Relaxed point defects in BaMoO4 (I41/a)

Each is one defect in a periodic cell, named by the atoms that it adds and removes. Nearby atoms may have rearranged, and its site needn't be the most stable one. Unless it was free, the lattice is the bulk crystal's, which may come from another functional.

One O vacancy (Ba10Mo10O39), relaxed in HSE06:
59
Lattice="8.439 2.813 -6.3945 5.626 11.252 -12.7889 -11.252 5.626 12.7889" pbc="T T T"
Mo 8.449 12.645 -14.381
O 7.128 11.984 -13.421
O 9.786 13.239 -13.406
O 9.759 10.468 -12.168
O 7.179 14.77 -12.155
Mo 8.46 9.817 -11.178
Ba 5.649 12.639 -11.176
O 9.125 8.517 -10.197
O 7.81 11.13 -10.206
O 6.312 8.512 -8.984
O 4.993 11.12 -8.961
O 6.296 14.155 -8.975
O 5.018 16.812 -8.994
Mo 5.654 9.806 -7.992
Ba 2.854 12.61 -7.971
O 4.284 14.842 -7.086
O 6.934 4.863 -6.984
O 4.357 9.129 -7.019
O 4.37 11.861 -5.755
O 1.345 13.278 -5.763
O 4.341 6.379 -5.739
Ba 2.843 4.193 -4.774
Mo 5.658 7.032 -4.776
Ba 2.845 9.813 -4.779
Mo 0.035 12.631 -4.781
Ba 2.859 15.426 -4.777
O 4.993 2.675 -3.814
O 0.691 11.336 -3.79
O -0.635 13.946 -3.821
O 0.684 16.948 -3.794
O 3.525 5.721 -2.558
O 2.18 8.305 -2.556
O -2.213 16.97 -2.622
O 2.202 2.744 -2.524
Ba 0.02 4.193 -1.582
Mo 2.851 7.011 -1.574
Ba 0.018 9.827 -1.575
Mo -2.812 12.661 -1.626
Ba 0.01 15.444 -1.588
O 1.554 6.331 -0.596
O -1.463 7.636 -0.631
O -1.519 13.269 -0.6
O -1.474 4.859 0.632
O -4.102 14.786 0.635
O -1.337 10.357 0.765
Ba 0.053 7.022 1.557
Mo -2.844 9.916 1.561
O -2.124 2.915 2.598
O -3.411 5.548 2.593
O -3.475 11.117 2.679
O -6.283 11.108 3.834
O -4.931 8.495 3.861
Ba -2.8 6.999 4.839
Mo -5.603 9.814 4.815
O -4.29 4.874 5.799
O -6.905 9.159 5.799
O -6.862 6.329 7.001
O -4.267 7.664 7.042
Mo -5.583 7 8.003
